Relaxed structures from a DFT study of the aqueous equilibrium [Ga(H2O)6]³⁺ + Br⁻ ⇌ [GaBr(H2O)5]²⁺ + H2O

They can include metastable forms and fragments. Learned potentials proposed many of the starting structures.

A dissolved species (1 Br, 1 Ga, 10 H and 5 O atoms, charge +2, singlet), relaxed in B3LYP-D4 in a continuum of water:
17
pbc="F F F"
Ga 0.231 -0.249 -0.276
Br 1.96 -1.363 -1.516
O -1.248 0.703 0.761
O 0.852 -0.984 1.514
O -1.096 -1.782 -0.422
O -0.642 0.581 -1.901
O 1.238 1.496 0.078
H -0.964 1.448 1.32
H -1.838 0.15 1.302
H 1.793 -1.222 1.603
H 0.615 -0.471 2.308
H -1.991 -1.549 -0.728
H -1.208 -2.322 0.382
H -1.164 1.389 -1.749
H -0.082 0.749 -2.68
H 1.56 1.989 -0.698
H 1.984 1.437 0.702

A dissolved species (1 Br, 1 Ga, 10 H and 5 O atoms, charge +2, singlet), relaxed in B3LYP-D4 in a continuum of water:
17
pbc="F F F"
Ga 0.116 0.504 -0.005
Br 0.674 2.787 -0.474
O -1.135 0.944 1.537
O -1.479 0.496 -1.269
O 1.589 0.237 1.36
O -0.367 -1.445 0.414
O 1.341 -0.277 -1.441
H -2.085 0.855 1.341
H -0.978 0.464 2.37
H -1.755 -0.371 -1.618
H -1.459 1.11 -2.025
H 2.445 0.666 1.185
H 1.784 -0.688 1.599
H -1.261 -1.612 0.762
H -0.22 -2.096 -0.295
H 0.901 -0.538 -2.271
H 1.888 -1.036 -1.169

A dissolved species with 12 outer waters (1 Br, 1 Ga, 34 H and 17 O atoms, charge +2, singlet), relaxed in B3LYP-D4 in a continuum of water:
53
pbc="F F F"
Ga 0.588 -0.449 -1.285
Br 1.9 -1.384 -3.143
O -0.607 0.476 0.059
O 1.444 -1.655 0.066
O -0.858 -1.838 -1.406
O -0.398 0.779 -2.599
O 1.962 0.957 -0.81
H -0.298 1.181 0.688
H -1.461 0.102 0.4
H 2.444 -1.637 0.075
H 1.146 -1.518 1.003
H -1.695 -1.526 -1.849
H -1.096 -2.236 -0.522
H -0.901 1.428 -2.077
H 0.17 1.327 -3.23
H 1.724 1.901 -1.04
H 2.194 0.942 0.156
O 0.679 -1.269 2.598
H 0.961 -1.829 3.337
H -0.059 -0.69 2.938
O 1.3 3.437 -1.509
H 1.819 4.175 -1.154
H 0.361 3.59 -1.228
O 0.122 2.318 1.866
H 1.066 2.058 1.968
H 0.113 3.248 1.595
O -1.425 -2.807 1.026
H -1.585 -3.774 1.166
H -0.715 -2.542 1.641
O -1.294 3.689 -0.755
H -1.573 2.861 -0.331
H -1.917 3.816 -1.488
O 1.105 2.389 -4.022
H 1.269 2.957 -3.233
H 0.611 2.944 -4.645
O -2.825 -0.518 1.185
H -3.712 -0.454 0.802
H -2.56 -1.469 1.144
O 2.416 0.882 1.875
H 1.972 0.089 2.248
H 3.289 0.932 2.293
O -1.96 -5.464 1.31
H -2.469 -5.67 2.11
H -1.176 -6.034 1.366
O -1.303 0.406 3.356
H -1.992 0.146 2.708
H -0.908 1.215 2.968
O 4.105 -1.645 0.057
H 4.479 -1.596 0.951
H 4.428 -0.844 -0.386
O -2.889 -0.847 -2.82
H -2.353 -0.08 -3.089
H -3.638 -0.469 -2.332
